Relaxed crystal structures

Ca6Al7O16F (I-42d), relaxed in r2SCAN:
{"group": "I-42d", "cell": {"a": 12.034, "c": 11.802}, "sites": [["Ca", "8c", 0, 0, 0.3058], ["Ca", "8d", 0.1108, 0.25, 0.125], ["Ca", "8d", 0.637, 0.25, 0.125], ["Al", "4a", 0, 0, 0], ["Al", "8d", 0.3738, 0.25, 0.125], ["Al", "16e", 0.0179, 0.728, 0.393], ["O", "16e", 0.0353, 0.1905, 0.7226], ["O", "16e", 0.0606, 0.6006, 0.3357], ["O", "16e", 0.0687, 0.1892, 0.312], ["O", "16e", 0.1501, 0.7159, 0.8196], ["F", "4b", 0, 0, 0.5]]}

AlF3 (Cmcm), relaxed in r2SCAN:
{"group": "Cmcm", "cell": {"a": 6.927, "b": 11.936, "c": 7.083}, "sites": [["Al", "4a", 0, 0, 0], ["Al", "8d", 0.25, 0.25, 0], ["F", "4c", 0, 0.0274, 0.25], ["F", "8f", 0, 0.2861, 0.0355], ["F", "8g", 0.2223, 0.7269, 0.25], ["F", "16h", 0.1841, 0.1051, 0.5313]]}

Ca6Al2O (C2/m), relaxed in r2SCAN:
{"group": "C2/m", "cell": {"a": 11.832, "b": 7.116, "c": 7.189, "beta": 127.43}, "sites": [["Ca", "4i", 0.2459, 0, 0.2946], ["Ca", "8j", 0.0271, 0.2389, 0.7902], ["Al", "4i", 0.2495, 0, 0.7468], ["O", "2a", 0, 0, 0]]}
